Relaxed structures: LaZrBiO6

In LaZrBiO6, every Zr atom was replaced by Ti or Hf. Each began in the structure of LaZrBiO6, and the atoms and the lattice relaxed within its symmetry.

LaZrBiO6 (P312), relaxed in HSE06 (our DFT code):
{"group": "P312", "cell": {"a": 5.52, "c": 5.156}, "sites": [["Bi", "1f", "2/3", "1/3", 0.5], ["La", "1a", 0, 0, 0], ["O", "6l", 0.3637, 0.0019, 0.2806], ["Zr", "1d", "1/3", "2/3", 0.5]]}

LaZrBiO6 (P312), relaxed in WC (Quantum ESPRESSO):
{"group": "P312", "cell": {"a": 5.543, "c": 5.123}, "sites": [["Bi", "1f", "2/3", "1/3", 0.5], ["La", "1a", 0, 0, 0], ["O", "6l", 0.0026, 0.3623, 0.2755], ["Zr", "1d", "1/3", "2/3", 0.5]]}

LaZrBiO6 (P312), relaxed in SCAN (VASP):
{"group": "P312", "cell": {"a": 5.553, "c": 5.129}, "sites": [["Bi", "1f", "2/3", "1/3", 0.5], ["La", "1a", 0, 0, 0], ["O", "6l", 0.0014, 0.3625, 0.2766], ["Zr", "1d", "1/3", "2/3", 0.5]]}

LaTiBiO6 (P312), relaxed in HSE06 (our DFT code):
{"group": "P312", "cell": {"a": 5.334, "c": 5.184}, "sites": [["Bi", "1f", "2/3", "1/3", 0.5], ["La", "1a", 0, 0, 0], ["O", "6l", 0.0159, 0.3777, 0.2854], ["Ti", "1d", "1/3", "2/3", 0.5]]}

LaTiBiO6 (P312), relaxed in WC (Quantum ESPRESSO):
{"group": "P312", "cell": {"a": 5.36, "c": 5.152}, "sites": [["Bi", "1f", "2/3", "1/3", 0.5], ["La", "1a", 0, 0, 0], ["O", "6l", 0.0205, 0.3781, 0.2805], ["Ti", "1d", "1/3", "2/3", 0.5]]}

LaTiBiO6 (P312), relaxed in SCAN (VASP):
{"group": "P312", "cell": {"a": 5.368, "c": 5.165}, "sites": [["Bi", "1f", "2/3", "1/3", 0.5], ["La", "1a", 0, 0, 0], ["O", "6l", 0.0191, 0.3781, 0.2814], ["Ti", "1d", "1/3", "2/3", 0.5]]}

LaHfBiO6 (P312), relaxed in PBEsol (our DFT code):
{"group": "P312", "cell": {"a": 5.51, "c": 5.127}, "sites": [["Bi", "1f", "2/3", "1/3", 0.5], ["Hf", "1d", "1/3", "2/3", 0.5], ["La", "1a", 0, 0, 0], ["O", "6l", 0.0032, 0.3641, 0.2766]]}

LaHfBiO6 (P312), relaxed in r2SCAN (our DFT code):
{"group": "P312", "cell": {"a": 5.523, "c": 5.16}, "sites": [["Bi", "1f", "2/3", "1/3", 0.5], ["Hf", "1d", "1/3", "2/3", 0.5], ["La", "1a", 0, 0, 0], ["O", "6l", 0.0018, 0.3649, 0.279]]}

LaHfBiO6 (P312), relaxed in WC (Quantum ESPRESSO):
{"group": "P312", "cell": {"a": 5.518, "c": 5.131}, "sites": [["Bi", "1f", "2/3", "1/3", 0.5], ["Hf", "1d", "1/3", "2/3", 0.5], ["La", "1a", 0, 0, 0], ["O", "6l", 0.005, 0.3645, 0.2762]]}

LaHfBiO6 (P312), relaxed in SCAN (VASP):
{"group": "P312", "cell": {"a": 5.51, "c": 5.146}, "sites": [["Bi", "1f", "2/3", "1/3", 0.5], ["Hf", "1d", "1/3", "2/3", 0.5], ["La", "1a", 0, 0, 0], ["O", "6l", 0.0056, 0.3663, 0.2778]]}

LaTiBiO6 (P312), held on the lattice of LaZrBiO6, relaxed in HSE06 (our DFT code):
{"group": "P312", "cell": {"a": 5.52, "c": 5.156}, "sites": [["Bi", "1f", "2/3", "1/3", 0.5], ["La", "1a", 0, 0, 0], ["O", "6l", 0.0154, 0.3786, 0.2888], ["Ti", "1d", "1/3", "2/3", 0.5]]}

LaTiBiO6 (P312), held on the lattice of LaZrBiO6, relaxed in PBEsol (our DFT code):
{"group": "P312", "cell": {"a": 5.53, "c": 5.119}, "sites": [["Bi", "1f", "2/3", "1/3", 0.5], ["La", "1a", 0, 0, 0], ["O", "6l", 0.0188, 0.3783, 0.2845], ["Ti", "1d", "1/3", "2/3", 0.5]]}

LaTiBiO6 (P312), held on the lattice of LaZrBiO6, relaxed in r2SCAN (our DFT code):
{"group": "P312", "cell": {"a": 5.547, "c": 5.151}, "sites": [["Bi", "1f", "2/3", "1/3", 0.5], ["La", "1a", 0, 0, 0], ["O", "6l", 0.0169, 0.3791, 0.2865], ["Ti", "1d", "1/3", "2/3", 0.5]]}

LaTiBiO6 (P312), held on the lattice of LaZrBiO6, relaxed in WC (Quantum ESPRESSO):
{"group": "P312", "cell": {"a": 5.543, "c": 5.123}, "sites": [["Bi", "1f", "2/3", "1/3", 0.5], ["La", "1a", 0, 0, 0], ["O", "6l", 0.0204, 0.3785, 0.2839], ["Ti", "1d", "1/3", "2/3", 0.5]]}

LaTiBiO6 (P312), held on the lattice of LaZrBiO6, relaxed in SCAN (VASP):
{"group": "P312", "cell": {"a": 5.553, "c": 5.128}, "sites": [["Bi", "1f", "2/3", "1/3", 0.5], ["La", "1a", 0, 0, 0], ["O", "6l", 0.0188, 0.3787, 0.2847], ["Ti", "1d", "1/3", "2/3", 0.5]]}
